Relaxed point defects in CdRh2S4 (Fd-3m)

Each is one defect in a periodic cell, named by the atoms that it adds and removes. Nearby atoms may have rearranged, and its site needn't be the most stable one. Unless it was free, the lattice is the bulk crystal's, which may come from another functional.

One S vacancy (Cd8Rh16S31, charge +2), relaxed in r2SCAN+rVV10:
55
Lattice="0 0 10.1634 0 -10.1634 0 10.1634 0 0" pbc="T T T"
Rh 5.104 -10.155 0.007
Rh 7.62 -7.611 0.013
Rh 0.01 -5.065 0.002
Rh 2.559 -2.544 0.024
S 7.458 -9.982 0.179
S 5.242 -7.798 0.178
S 2.372 -4.931 0.174
S 0.191 -2.715 0.186
Cd 1.068 -9.091 1.071
Cd 6.358 -3.814 1.287
S 5.243 -9.983 2.364
S 7.389 -7.81 2.353
S 0.184 -4.923 2.361
S 2.358 -2.771 2.356
Rh 7.62 -10.15 2.549
Rh 5.089 -7.626 2.535
Rh 2.546 -5.071 2.54
Rh 0.015 -2.548 2.55
S 4.875 -5.288 2.717
S 7.813 -2.356 2.733
S 9.978 -0.189 2.758
Cd 8.861 -6.326 3.836
Cd 3.835 -1.314 3.836
S 4.876 -7.446 4.874
S 2.712 -5.28 4.881
S 9.995 -2.361 4.914
S 7.802 -0.17 4.916
Rh 0.009 -10.161 5.098
Rh 2.546 -7.62 5.093
Rh 5.076 -5.09 5.074
Rh 7.633 -2.535 5.09
S 2.371 -9.986 5.23
S 0.184 -7.802 5.238
S 7.44 -4.893 5.267
S 5.274 -2.73 5.273
Cd 6.358 -8.875 6.348
Cd 1.293 -3.806 6.357
S 0.191 -9.975 7.448
S 2.358 -7.807 7.392
S 5.274 -4.888 7.434
S 7.448 -2.718 7.445
Rh 2.558 -10.14 7.615
Rh 0.016 -7.61 7.612
Rh 7.632 -5.074 7.626
Rh 5.09 -2.533 7.628
S 7.813 -7.43 7.807
S 9.994 -5.246 7.802
S 2.733 -2.345 7.819
S 4.924 -0.169 7.802
Cd 3.835 -6.326 8.848
Cd 8.891 -1.282 8.88
S 9.978 -7.404 9.972
S 7.802 -5.244 9.991
S 4.924 -2.36 9.992
S 2.754 -0.186 9.974

One S vacancy (Cd8Rh16S31, charge -2, atomic moments summing to 1.7 μB), loosely relaxed in r2SCAN+rVV10:
55
Lattice="0 0 10.1634 0 -10.1634 0 10.1634 0 0" pbc="T T T"
Rh 7.65 -7.636 0.004
Rh 2.533 -2.52 0
S 5.263 -7.821 0.135
S 2.347 -4.914 0.141
S 7.451 -9.999 0.162
S 0.173 -2.718 0.166
Cd 6.313 -3.847 1.289
Cd 2.133 -8.068 2.096
S 5.262 -10.026 2.341
S 0.14 -4.906 2.346
S 2.356 -2.716 2.342
S 7.45 -7.812 2.351
Rh 7.649 -10.159 2.525
Rh 4.981 -7.671 2.489
Rh 2.491 -5.199 2.498
Rh 0.007 -2.518 2.525
S 4.818 -5.345 2.671
S 7.804 -2.362 2.697
S 10.064 -0.108 2.678
Cd 8.885 -6.377 3.785
Cd 3.782 -1.281 3.782
S 4.818 -7.492 4.815
S 2.665 -5.333 4.829
S 9.982 -2.371 4.879
S 7.786 -0.183 4.884
Rh 2.491 -7.664 4.963
Rh 5.036 -5.124 5.039
Rh 7.612 -2.557 5.062
Rh 10.14 -0.02 5.062
S 2.347 -10.021 5.248
S 7.417 -4.931 5.229
S 5.24 -2.747 5.23
S 0.14 -7.816 5.256
Cd 6.312 -8.873 6.315
Cd 1.286 -3.843 6.319
S 0.173 -9.995 7.445
S 2.354 -7.82 7.448
S 5.239 -4.93 7.416
S 7.43 -2.734 7.43
Rh 0.006 -7.635 7.643
Rh 7.611 -5.103 7.602
Rh 5.06 -2.562 7.598
Rh 2.533 0 7.641
S 7.803 -7.467 7.802
S 9.981 -5.281 7.791
S 2.697 -2.362 7.801
S 4.889 -0.192 7.788
Cd 3.781 -6.379 8.882
Cd 8.9 -1.269 8.893
S 7.786 -5.277 9.976
S 4.889 -2.374 9.969
S 10.064 -7.484 10.053
Rh 10.14 -5.1 10.142
S 2.676 -0.099 10.062
Rh 5.063 -0.022 10.141

One S vacancy (Cd8Rh16S31, charge +1, atomic moments summing to 0.7 μB), loosely relaxed in r2SCAN+rVV10:
55
Lattice="0 0 10.1634 0 -10.1634 0 10.1634 0 0" pbc="T T T"
Rh 5.09 -10.161 0.002
Rh 7.615 -7.614 0.018
Rh 0.005 -5.077 0.002
Rh 2.554 -2.555 0.016
S 7.446 -9.979 0.181
S 5.235 -7.798 0.176
S 2.372 -4.936 0.175
S 0.19 -2.725 0.183
Cd 1.208 -8.961 1.201
Cd 6.352 -3.817 1.291
S 5.236 -9.985 2.365
S 7.38 -7.798 2.365
S 0.181 -4.926 2.366
S 2.366 -2.777 2.357
Rh 7.616 -10.145 2.546
Rh 5.042 -7.616 2.545
Rh 2.55 -5.11 2.549
Rh 0.02 -2.549 2.544
S 4.87 -5.294 2.717
S 7.814 -2.351 2.726
S 9.99 -0.174 2.739
Cd 8.856 -6.339 3.823
Cd 3.826 -1.312 3.821
S 4.87 -7.446 4.867
S 2.713 -5.291 4.871
S 9.997 -2.36 4.907
S 7.8 -0.166 4.911
Rh 0.005 -10.161 5.087
Rh 2.55 -7.613 5.052
Rh 5.076 -5.09 5.074
Rh 7.633 -2.533 5.087
S 2.372 -9.987 5.225
S 0.181 -7.796 5.235
S 7.443 -4.894 5.267
S 5.273 -2.727 5.269
Cd 6.352 -8.871 6.345
Cd 1.293 -3.815 6.346
S 0.19 -9.978 7.438
S 2.367 -7.805 7.385
S 5.273 -4.892 7.436
S 7.45 -2.717 7.446
Rh 2.554 -10.147 7.605
Rh 0.02 -7.616 7.612
Rh 7.633 -5.077 7.627
Rh 5.09 -2.535 7.625
S 7.814 -7.437 7.812
S 9.997 -5.253 7.802
S 2.729 -2.352 7.811
S 4.918 -0.171 7.799
Cd 3.826 -6.341 8.85
Cd 8.895 -1.27 8.892
S 9.99 -7.423 9.988
S 7.8 -5.25 9.994
S 4.918 -2.364 9.99
S 2.737 -0.178 9.983

One S vacancy (Cd8Rh16S31, charge -1, atomic moments summing to 0.9 μB), loosely relaxed in r2SCAN+rVV10:
55
Lattice="0 0 10.1634 0 -10.1634 0 10.1634 0 0" pbc="T T T"
Rh 7.642 -7.637 0.005
Rh 2.538 -2.544 0.005
S 5.248 -7.822 0.141
S 7.443 -9.998 0.162
S 2.35 -4.942 0.15
S 0.175 -2.733 0.164
Cd 6.331 -3.841 1.283
Cd 2.062 -8.103 2.061
S 5.248 -10.021 2.341
S 7.424 -7.814 2.349
S 2.361 -2.783 2.349
S 0.135 -4.917 2.351
Rh 7.642 -10.158 2.522
Rh 4.932 -7.668 2.493
Rh 2.493 -5.162 2.539
Rh 0.015 -2.527 2.523
S 4.824 -5.334 2.68
S 7.814 -2.356 2.698
S 10.064 -0.109 2.667
Cd 8.858 -6.379 3.783
Cd 3.803 -1.304 3.786
S 4.824 -7.484 4.827
S 2.667 -5.307 4.855
S 9.986 -2.364 4.875
S 7.792 -0.18 4.879
Rh 2.493 -7.622 5
Rh 5.038 -5.119 5.047
Rh 10.145 -0.014 5.049
Rh 7.619 -2.552 5.065
S 2.35 -10.011 5.219
S 0.135 -7.811 5.244
S 7.419 -4.924 5.235
S 5.251 -2.748 5.24
Cd 6.331 -8.879 6.321
Cd 1.263 -3.817 6.345
S 0.175 -9.996 7.43
S 2.361 -7.814 7.379
S 5.25 -4.92 7.417
S 7.438 -2.732 7.433
Rh 2.538 -10.158 7.617
Rh 0.015 -7.636 7.633
Rh 7.618 -5.101 7.605
Rh 5.067 -2.555 7.604
S 7.814 -7.466 7.807
S 9.986 -5.285 7.799
S 2.704 -2.351 7.812
S 4.892 -0.188 7.787
Cd 3.803 -6.376 8.858
Cd 8.906 -1.264 8.898
S 7.792 -5.28 9.979
S 4.893 -2.376 9.972
S 2.671 -0.114 10.047
S 10.064 -7.495 10.052
Rh 10.144 -5.115 10.149
Rh 5.057 -0.024 10.139

One S vacancy (Cd8Rh16S31, charge -3, atomic moments summing to 0.9 μB), loosely relaxed in r2SCAN+rVV10:
55
Lattice="0 0 10.1634 0 -10.1634 0 10.1634 0 0" pbc="T T T"
S 5.271 -7.832 0.134
S 2.339 -4.923 0.149
S 7.455 -10.001 0.16
S 0.173 -2.718 0.166
Cd 6.296 -3.862 1.307
Cd 2.224 -8.028 2.137
S 5.271 -10.028 2.33
S 7.5 -7.817 2.345
S 0.133 -4.892 2.348
S 2.358 -2.698 2.339
Rh 4.999 -7.697 2.465
Rh 2.472 -5.175 2.52
Rh 0.007 -2.51 2.525
Rh 7.653 -0.002 2.524
S 4.799 -5.368 2.666
S 7.8 -2.366 2.694
S 10.072 -0.101 2.671
Cd 8.912 -6.387 3.775
Cd 3.774 -1.258 3.772
S 4.798 -7.498 4.794
S 2.653 -5.323 4.838
S 9.979 -2.37 4.879
S 7.782 -0.18 4.888
Rh 2.472 -7.641 4.988
Rh 5.033 -5.132 5.033
Rh 7.607 -2.558 5.057
Rh 10.135 -0.017 5.056
S 2.339 -10.013 5.238
S 7.419 -4.939 5.221
S 5.231 -2.748 5.221
S 0.133 -7.814 5.27
Cd 6.296 -8.855 6.3
Cd 1.277 -3.84 6.322
S 0.172 -9.995 7.444
S 5.231 -4.94 7.415
S 7.43 -2.738 7.425
S 2.358 -7.824 7.465
Rh 7.606 -5.107 7.602
Rh 5.059 -2.566 7.594
Rh 2.533 -0.002 7.643
Rh 0.007 -7.635 7.651
S 7.8 -7.469 7.796
S 9.978 -5.281 7.792
S 2.696 -2.364 7.798
S 4.89 -0.194 7.779
Cd 3.774 -6.39 8.905
Cd 8.9 -1.272 8.89
S 7.782 -5.272 9.98
S 4.891 -2.383 9.967
S 10.071 -7.491 10.061
Rh 10.135 -5.106 10.145
S 2.674 -0.097 10.064
Rh 5.066 -0.03 10.133
Rh 7.653 -7.637 10.16
Rh 2.533 -2.517 10.161

One Cd vacancy (Cd7Rh16S32, charge -2), loosely relaxed in r2SCAN+rVV10:
55
Lattice="0 0 10.1634 0 -10.1634 0 10.1634 0 0" pbc="T T T"
S 7.451 -9.989 0.171
S 5.262 -7.804 0.175
S 2.369 -4.91 0.172
S 0.18 -2.721 0.174
Cd 6.354 -3.815 1.265
S 5.264 -9.986 2.358
S 7.449 -7.804 2.359
S 0.18 -4.908 2.357
S 2.362 -2.721 2.359
Rh 5.055 -7.623 2.538
Rh 2.544 -5.117 2.536
Rh 10.16 -2.514 2.536
Rh 7.661 -0.004 2.536
S 2.674 -7.498 2.663
S 4.896 -5.273 2.712
S 7.811 -2.355 2.714
S 10.044 -0.134 2.663
Cd 8.923 -6.382 3.78
Cd 3.786 -1.245 3.777
S 4.899 -7.448 4.888
S 2.713 -5.273 4.89
S 9.995 -2.353 4.886
S 7.809 -0.176 4.889
Rh 2.548 -7.627 5.045
Rh -0.001 -0.002 5.046
Rh 5.079 -5.083 5.076
Rh 7.63 -2.543 5.078
S 7.454 -4.914 5.248
S 2.366 -9.991 5.25
S 0.183 -7.803 5.253
S 5.258 -2.714 5.251
Cd 6.355 -8.896 6.348
Cd 1.274 -3.813 6.348
S 0.179 -9.985 7.441
S 2.364 -7.803 7.44
S 5.256 -4.909 7.446
S 7.451 -2.717 7.447
Rh 0 -7.623 7.647
Rh 7.627 -5.087 7.62
Rh 5.081 -2.54 7.62
Rh 2.542 -0.001 7.649
S 7.813 -7.451 7.808
S 9.992 -5.273 7.807
S 2.717 -2.352 7.809
S 4.894 -0.177 7.809
Cd 3.786 -6.384 8.917
Cd 8.924 -1.244 8.917
S 10.041 -7.498 10.026
S 7.812 -5.271 9.986
S 4.895 -2.354 9.984
S 2.663 -0.124 10.036
Rh 7.658 -7.624 10.159
Rh 0.004 -5.117 10.158
Rh 2.543 -2.51 10.161
Rh 5.05 -0.003 10.16

One Cd vacancy (Cd7Rh16S32, charge -1, atomic moments summing to 0.8 μB), loosely relaxed in r2SCAN+rVV10:
55
Lattice="0 0 10.1634 0 -10.1634 0 10.1634 0 0" pbc="T T T"
Rh 0.012 -5.124 0.011
S 7.448 -9.996 0.165
S 5.262 -7.804 0.176
S 2.375 -4.914 0.179
S 0.181 -2.724 0.166
Cd 6.348 -3.814 1.262
S 5.263 -9.985 2.356
S 7.443 -7.801 2.36
S 0.181 -4.903 2.367
S 2.371 -2.716 2.352
Rh 5.05 -7.623 2.538
Rh 2.538 -5.114 2.544
Rh 0.01 -2.506 2.524
Rh 7.661 0 2.527
S 2.677 -7.495 2.666
S 4.892 -5.273 2.713
S 7.814 -2.355 2.706
S 10.023 -0.139 2.671
Cd 8.904 -6.371 3.791
Cd 3.798 -1.251 3.786
S 4.891 -7.448 4.888
S 2.717 -5.265 4.897
S 9.998 -2.348 4.882
S 7.814 -0.171 4.887
Rh 0.011 -10.151 5.038
Rh 2.537 -7.618 5.047
Rh 5.085 -5.085 5.076
Rh 7.633 -2.539 5.071
S 2.374 -9.982 5.247
S 0.181 -7.795 5.258
S 7.455 -4.908 5.253
S 5.263 -2.718 5.252
Cd 6.347 -8.899 6.347
Cd 1.272 -3.812 6.35
S 0.18 -9.995 7.438
S 2.371 -7.809 7.445
S 5.263 -4.909 7.443
S 7.451 -2.722 7.439
Rh 7.633 -5.09 7.623
Rh 5.083 -2.542 7.62
Rh 0.01 -7.638 7.656
Rh 2.537 -0.007 7.651
S 7.814 -7.456 7.806
S 9.998 -5.28 7.814
S 2.721 -2.356 7.806
S 4.889 -0.18 7.809
Cd 3.798 -6.375 8.91
Cd 8.908 -1.258 8.904
S 10.023 -7.491 10.023
S 7.814 -5.274 9.991
S 4.89 -2.352 9.981
S 2.662 -0.122 10.039
Rh 7.661 -7.634 10.16
Rh 2.538 -2.509 10.155
Rh 5.047 -0.002 10.159

One Rh vacancy (Cd8Rh15S32, charge -2, atomic moments summing to 0.8 μB), relaxed in r2SCAN+rVV10:
55
Lattice="0 0 10.1634 0 -10.1634 0 10.1634 0 0" pbc="T T T"
S 7.449 -9.993 0.167
S 5.266 -7.805 0.196
S 2.361 -4.897 0.194
S 0.172 -2.717 0.169
Cd 6.296 -3.866 1.215
Cd 1.304 -8.861 1.299
S 5.267 -9.964 2.355
S 7.476 -7.783 2.377
S 0.202 -4.895 2.356
S 2.376 -2.681 2.374
Rh 7.63 -10.161 2.531
Rh 10.162 -2.536 2.533
Rh 5.108 -7.585 2.575
Rh 2.579 -5.047 2.571
S 4.923 -5.238 2.689
S 7.785 -2.376 2.681
S 9.993 -0.172 2.716
S 2.751 -7.406 2.753
Cd 8.946 -6.296 3.864
Cd 3.868 -1.218 3.864
S 4.923 -7.471 4.922
S 2.686 -5.241 4.918
S 9.964 -2.357 4.891
S 7.801 -0.198 4.893
Rh 7.588 -2.575 5.047
Rh 2.579 -7.589 5.111
Rh 10.162 0.001 5.08
S 7.477 -4.922 5.238
S 5.243 -2.692 5.234
S 2.361 -9.966 5.263
S 0.202 -7.805 5.266
Cd 6.296 -8.945 6.294
Cd 1.218 -3.867 6.293
S 0.172 -9.991 7.444
S 7.41 -2.754 7.405
S 2.377 -7.786 7.477
S 5.242 -4.926 7.468
Rh -0.001 -7.627 7.624
Rh 7.587 -5.112 7.585
Rh 5.053 -2.58 7.58
Rh 2.536 0 7.625
S 7.786 -7.479 7.784
S 9.964 -5.268 7.804
S 2.685 -2.379 7.781
S 4.899 -0.201 7.804
Cd 3.868 -6.296 8.942
Cd 8.861 -1.302 8.858
S 9.993 -7.445 9.989
S 7.801 -5.267 9.962
S 4.899 -2.357 9.96
S 2.714 -0.171 9.99
Rh 7.63 -7.629 10.162
Rh 10.162 -5.081 10.162
Rh 2.536 -2.535 10.16
Rh 5.081 0.001 10.161

One interstitial S atom (Cd8Rh16S33, charge -2), loosely relaxed in r2SCAN+rVV10:
57
Lattice="0 0 10.1634 0 -10.1634 0 10.1634 0 0" pbc="T T T"
S 7.468 -10.017 0.135
S 5.294 -7.85 0.078
S 2.384 -4.925 0.066
S 0.192 -2.749 0.157
Cd 1.241 -8.947 1.21
Cd 6.407 -3.804 1.201
S 5.295 -10.076 2.306
S 7.509 -7.859 2.3
S 0.242 -4.96 2.33
S 2.41 -2.807 2.349
Rh 5.151 -7.722 2.435
Rh 2.614 -5.175 2.434
Rh 0.051 -2.601 2.508
Rh 7.663 -0.06 2.494
S 2.788 -7.554 2.6
S 4.998 -5.362 2.576
S 7.848 -2.419 2.675
S 10.026 -0.235 2.678
Cd 8.962 -6.391 3.774
Cd 3.836 -1.37 3.805
S 2.923 -5.476 4.689
S 5.009 -7.587 4.794
Rh 5.197 -5.229 4.933
S 9.981 -2.373 4.861
S 7.815 -0.209 4.858
Rh 2.627 -7.727 4.977
Rh 7.651 -2.563 5.028
Rh 0.003 -0.041 5.032
S 2.382 -10.102 5.233
S 0.25 -7.836 5.194
S 7.563 -4.937 5.223
S 5.297 -2.829 5.184
S 2.309 -4.214 6.032
Cd 6.41 -8.96 6.356
Cd 0.316 -2.914 7.232
S 2.414 -7.822 7.346
S 5.301 -4.98 7.33
S 0.192 -10.003 7.41
S 7.445 -2.755 7.405
Rh 0.054 -7.648 7.552
Rh 7.652 -5.131 7.599
Rh 5.095 -2.607 7.556
Rh 2.573 -0.018 7.612
S 7.851 -7.483 7.741
S 4.934 -0.238 7.745
S 9.979 -5.29 7.792
S 2.733 -2.322 7.848
Cd 3.824 -6.35 8.781
Cd 8.878 -1.28 8.883
S 10.027 -7.481 9.92
S 4.934 -2.413 9.925
S 7.817 -5.296 9.951
S 2.744 -0.19 9.969
Rh 7.664 -7.658 10.101
Rh 0.003 -5.127 10.123
Rh 2.572 -2.545 10.148
Rh 5.109 -0.054 10.104

One interstitial S atom (Cd8Rh16S33, charge -1, atomic moments summing to 0.8 μB), loosely relaxed in r2SCAN+rVV10:
57
Lattice="0 0 10.1634 0 -10.1634 0 10.1634 0 0" pbc="T T T"
S 7.472 -10.028 0.13
S 5.291 -7.853 0.088
S 2.385 -4.928 0.073
S 0.201 -2.761 0.145
Cd 1.259 -8.943 1.217
Cd 6.399 -3.825 1.206
S 5.292 -10.072 2.309
S 7.496 -7.861 2.302
S 0.24 -4.959 2.331
S 2.407 -2.808 2.347
Rh 5.141 -7.72 2.44
Rh 2.61 -5.173 2.437
Rh 0.046 -2.599 2.504
Rh 7.658 -0.058 2.484
S 2.782 -7.549 2.616
S 4.991 -5.364 2.585
S 7.84 -2.414 2.672
S 10.018 -0.23 2.672
Cd 8.948 -6.394 3.766
Cd 3.835 -1.37 3.807
S 2.912 -5.466 4.69
S 4.991 -7.579 4.797
S 9.968 -2.35 4.846
S 7.812 -0.205 4.843
Rh 5.192 -5.228 4.938
Rh 2.609 -7.718 4.993
Rh 7.647 -2.562 5.025
Rh 0.004 -0.03 5.027
S 2.385 -10.084 5.228
S 0.239 -7.831 5.199
S 7.552 -4.937 5.22
S 5.302 -2.828 5.186
S 2.4 -4.131 6.026
Cd 6.4 -8.954 6.336
Cd 0.365 -3.005 7.155
S 5.301 -4.972 7.335
S 0.202 -10.015 7.402
S 2.407 -7.813 7.356
S 7.456 -2.765 7.399
Rh 0.047 -7.655 7.557
Rh 7.646 -5.14 7.594
Rh 5.095 -2.596 7.561
Rh 2.579 -0.007 7.608
S 7.841 -7.492 7.75
S 9.968 -5.314 7.811
S 4.938 -0.229 7.755
S 2.738 -2.299 7.861
Cd 3.836 -6.353 8.793
Cd 8.893 -1.289 8.872
S 10.016 -7.492 9.928
S 4.936 -2.408 9.93
S 7.812 -5.315 9.953
S 2.757 -0.188 9.969
Rh 7.657 -7.672 10.108
Rh 0.004 -5.138 10.133
Rh 5.117 -0.052 10.111
Rh 2.576 -2.548 10.154

One interstitial Cd atom (Cd9Rh16S32, charge +2), loosely relaxed in r2SCAN+rVV10:
57
Lattice="0 0 10.1634 0 -10.1634 0 10.1634 0 0" pbc="T T T"
Rh 5.082 -10.139 0.012
Rh 7.608 -7.609 0
Cd 4.901 -4.887 0.005
S 2.335 -4.945 0.139
S 7.448 -9.96 0.2
S 5.254 -7.782 0.185
S 0.186 -2.707 0.194
Cd 1.263 -8.888 1.242
Cd 6.725 -3.739 1.543
S 5.271 -9.954 2.374
S 7.437 -7.754 2.364
S 0.179 -4.872 2.36
S 2.39 -2.716 2.353
Rh 5.074 -7.607 2.546
Rh 2.532 -5.074 2.522
Rh 7.638 -10.096 2.565
Rh 0.044 -2.502 2.564
S 2.712 -7.433 2.684
S 4.921 -5.247 2.713
S 10.009 -0.136 2.73
S 7.909 -2.224 2.842
Cd 8.891 -6.315 3.819
Cd 3.823 -1.264 3.81
S 4.872 -7.435 4.891
S 2.698 -5.263 4.879
S 10.009 -2.34 4.933
S 7.803 -0.134 4.935
Rh 2.505 -7.633 5.026
Rh 10.156 -10.154 5.08
Rh 5.068 -5.067 5.081
Rh 7.638 -2.502 5.136
S 2.346 -10.005 5.227
S 0.138 -7.804 5.228
S 7.44 -4.87 5.268
S 5.268 -2.701 5.281
Cd 6.318 -8.89 6.342
Cd 1.267 -3.824 6.351
S 2.227 -7.903 7.321
S 0.137 -10.004 7.431
S 5.235 -4.909 7.451
S 7.432 -2.71 7.479
Rh 10.095 -7.634 7.595
Rh 7.599 -5.072 7.618
Rh 5.074 -2.522 7.631
Rh 2.503 -0.038 7.597
S 7.751 -7.435 7.799
S 9.953 -5.27 7.786
S 2.716 -2.381 7.804
S 4.875 -0.174 7.8
Cd 3.707 -6.695 8.647
Cd 8.887 -1.259 8.917
S 9.959 -7.445 9.958
S 7.783 -5.258 9.981
S 4.944 -2.334 10.009
S 2.706 -0.185 9.969
Rh 10.138 -5.079 10.149
Rh 2.545 -2.542 10.16

One interstitial Cd atom (Cd9Rh16S32, charge +1, atomic moments summing to 0.8 μB), loosely relaxed in r2SCAN+rVV10:
57
Lattice="0 0 10.1634 0 -10.1634 0 10.1634 0 0" pbc="T T T"
Rh 5.08 -10.142 0.008
Rh 2.544 -2.543 0.001
S 2.353 -4.946 0.134
S 7.448 -9.955 0.199
S 5.245 -7.78 0.157
S 0.192 -2.708 0.193
Cd 1.264 -8.884 1.23
Cd 6.697 -3.717 1.549
S 5.269 -9.944 2.368
S 7.433 -7.743 2.357
S 0.185 -4.874 2.359
S 2.388 -2.714 2.354
Rh 5.072 -7.592 2.528
Rh 2.532 -5.069 2.525
Rh 7.639 -10.085 2.569
Rh 0.043 -2.501 2.566
S 2.712 -7.427 2.676
S 4.924 -5.223 2.711
S 10.012 -0.132 2.729
S 7.908 -2.215 2.845
Cd 8.889 -6.303 3.815
Cd 3.839 -1.267 3.806
S 4.874 -7.431 4.879
S 2.698 -5.264 4.877
S 10.012 -2.34 4.936
S 7.798 -0.128 4.942
Rh 2.504 -7.639 5.02
Rh 10.155 -10.152 5.081
Rh 5.07 -5.067 5.079
Rh 7.64 -2.5 5.141
S 2.348 -10.012 5.222
S 0.134 -7.802 5.225
S 7.442 -4.872 5.274
S 5.266 -2.704 5.29
Cd 6.301 -8.885 6.349
Cd 1.268 -3.835 6.354
S 2.224 -7.91 7.317
S 0.135 -10.009 7.432
S 5.231 -4.933 7.446
S 7.431 -2.714 7.486
Rh 10.093 -7.638 7.594
Rh 7.604 -5.073 7.621
Rh 5.074 -2.54 7.646
Rh 2.505 -0.047 7.596
S 7.75 -7.433 7.799
S 9.953 -5.269 7.791
S 2.718 -2.391 7.81
S 4.878 -0.19 7.805
Cd 3.69 -6.675 8.636
Cd 8.885 -1.262 8.931
S 9.956 -7.44 9.961
S 7.768 -5.247 9.993
S 4.948 -2.343 10.038
S 2.705 -0.191 9.971
Rh 7.609 -7.608 10.159
Rh 10.142 -5.077 10.153
Cd 4.951 -4.934 10.157

One interstitial Rh atom (Cd8Rh17S32, charge +3), loosely relaxed in r2SCAN+rVV10:
57
Lattice="0 0 10.1634 0 -10.1634 0 10.1634 0 0" pbc="T T T"
Rh 5.081 -0.013 0.004
S 5.254 -7.821 0.139
S 2.338 -4.937 0.134
S 0.118 -2.741 0.144
S 7.449 -10.019 0.164
Cd 1.236 -8.886 1.233
Rh 4.235 -3.812 1.26
Cd 6.865 -3.809 1.273
S 5.289 -9.968 2.349
S 7.438 -7.808 2.311
S 0.117 -4.928 2.332
S 2.485 -2.684 2.384
Rh 7.651 -10.153 2.527
Rh 5.069 -7.62 2.483
Rh 0.033 -2.572 2.501
Rh 2.465 -5.131 2.572
S 2.702 -7.482 2.7
S 10.021 -0.194 2.697
S 4.917 -5.317 2.759
S 7.9 -2.29 2.782
Cd 8.875 -6.414 3.825
Cd 3.896 -1.185 3.886
S 4.902 -7.447 4.869
S 2.7 -5.277 4.924
S 10.022 -2.375 4.878
S 7.823 -0.174 4.897
Rh 2.538 -7.636 5.052
Rh 5.081 -5.067 5.06
Rh 7.652 -2.545 5.082
Rh 0.016 -0.015 5.056
S 0.186 -7.829 5.236
S 7.448 -4.908 5.219
S 2.364 -9.985 5.251
S 5.29 -2.723 5.266
Cd 6.335 -8.918 6.316
Cd 1.235 -3.84 6.35
S 0.187 -10 7.406
S 2.346 -7.829 7.405
S 5.254 -4.931 7.415
S 7.438 -2.76 7.428
Rh 10.155 -7.651 7.585
Rh 7.61 -5.12 7.568
Rh 5.069 -2.588 7.614
Rh 2.539 -0.017 7.599
S 7.796 -7.486 7.749
S 9.97 -5.298 7.769
S 2.702 -2.37 7.751
S 4.903 -0.202 7.787
Cd 3.8 -6.409 8.826
Cd 8.877 -1.249 8.822
S 9.97 -7.468 9.939
S 7.81 -5.352 9.886
S 4.915 -2.314 9.917
S 2.701 -0.147 9.958
Rh 7.61 -7.67 10.114
Rh 10.118 -5.107 10.13
Rh 2.467 -2.5 10.102

One interstitial Rh atom (Cd8Rh17S32, charge +1), loosely relaxed in r2SCAN+rVV10:
57
Lattice="0 0 10.1634 0 -10.1634 0 10.1634 0 0" pbc="T T T"
S 5.268 -7.811 0.15
S 7.449 -10.018 0.169
S 2.336 -4.922 0.154
S 0.111 -2.744 0.16
Cd 1.253 -8.913 1.247
Cd 6.868 -3.757 1.166
Rh 4.314 -3.725 1.352
S 5.263 -9.984 2.339
S 7.45 -7.795 2.316
S 0.111 -4.915 2.33
S 2.309 -2.723 2.357
Rh 7.624 -10.14 2.536
Rh 5.091 -7.628 2.497
Rh 10.143 -2.532 2.541
Rh 2.487 -5.143 2.559
S 2.712 -7.499 2.707
S 9.986 -0.177 2.713
S 4.859 -5.32 2.766
S 7.831 -2.292 2.781
Cd 8.895 -6.389 3.809
Cd 3.837 -1.295 3.777
S 4.909 -7.471 4.876
S 2.711 -5.287 4.922
S 9.982 -2.364 4.895
S 7.811 -0.167 4.907
Rh 2.547 -7.647 5.063
Rh 5.088 -5.099 5.069
Rh 7.617 -2.539 5.098
Rh 0.014 -0.012 5.066
S 2.38 -10.008 5.227
S 0.194 -7.825 5.239
S 7.452 -4.907 5.22
S 5.259 -2.746 5.245
Cd 6.344 -8.909 6.329
Cd 1.25 -3.827 6.324
S 0.198 -10.003 7.416
S 2.374 -7.822 7.418
S 5.27 -4.923 7.43
S 7.448 -2.755 7.44
Rh 0.014 -7.654 7.59
Rh 7.632 -5.121 7.57
Rh 5.086 -2.573 7.593
Rh 2.554 -0.014 7.586
S 7.816 -7.486 7.75
S 2.709 -2.369 7.742
S 9.999 -5.3 7.754
S 4.913 -0.195 7.775
Cd 8.894 -1.261 8.847
Cd 3.812 -6.361 8.876
S 9.997 -7.483 9.943
S 7.852 -5.354 9.883
S 4.862 -2.311 9.908
S 2.709 -0.155 9.947
Rh 7.627 -7.671 10.115
Rh 0.006 -5.126 10.111
Rh 2.488 -2.517 10.102
Rh 5.083 -0.008 10.151

One interstitial Rh atom (Cd8Rh17S32, charge +2, atomic moments summing to 0.9 μB), loosely relaxed in r2SCAN+rVV10:
57
Lattice="0 0 10.1634 0 -10.1634 0 10.1634 0 0" pbc="T T T"
S 5.266 -7.815 0.147
S 2.346 -4.935 0.136
S 7.449 -10.017 0.168
S 0.12 -2.738 0.157
Cd 1.244 -8.903 1.24
Rh 4.276 -3.798 1.273
Cd 6.87 -3.821 1.257
S 5.272 -9.984 2.342
S 7.444 -7.801 2.321
S 0.121 -4.914 2.335
S 2.381 -2.709 2.362
Rh 7.633 -10.146 2.533
Rh 5.079 -7.636 2.493
Rh 10.155 -2.544 2.528
Rh 2.485 -5.14 2.558
S 2.705 -7.493 2.706
S 9.999 -0.182 2.708
S 4.888 -5.331 2.763
S 7.855 -2.29 2.783
Cd 8.889 -6.396 3.817
Cd 3.849 -1.243 3.829
S 4.908 -7.458 4.875
S 2.704 -5.283 4.918
S 10 -2.363 4.889
S 7.812 -0.167 4.903
Rh 2.546 -7.643 5.062
Rh 5.083 -5.079 5.064
Rh 7.635 -2.537 5.092
Rh 0.009 -0.009 5.063
S 2.366 -9.996 5.239
S 0.191 -7.822 5.237
S 7.449 -4.903 5.219
S 5.273 -2.73 5.251
Cd 6.341 -8.909 6.326
Cd 1.243 -3.832 6.332
S 0.191 -9.998 7.412
S 2.358 -7.822 7.413
S 5.266 -4.926 7.419
S 7.444 -2.753 7.436
Rh 0.002 -7.648 7.587
Rh 7.625 -5.115 7.568
Rh 5.079 -2.58 7.599
Rh 2.546 -0.01 7.592
S 2.705 -2.366 7.741
S 7.807 -7.482 7.756
S 9.989 -5.295 7.764
S 4.908 -0.198 7.778
Cd 3.815 -6.394 8.841
Cd 8.889 -1.255 8.839
S 9.989 -7.472 9.941
S 7.835 -5.352 9.884
S 4.887 -2.308 9.903
S 2.704 -0.153 9.952
Rh 7.626 -7.668 10.123
Rh 10.143 -5.111 10.125
Rh 2.484 -2.513 10.095
Rh 5.083 -0.007 10.156
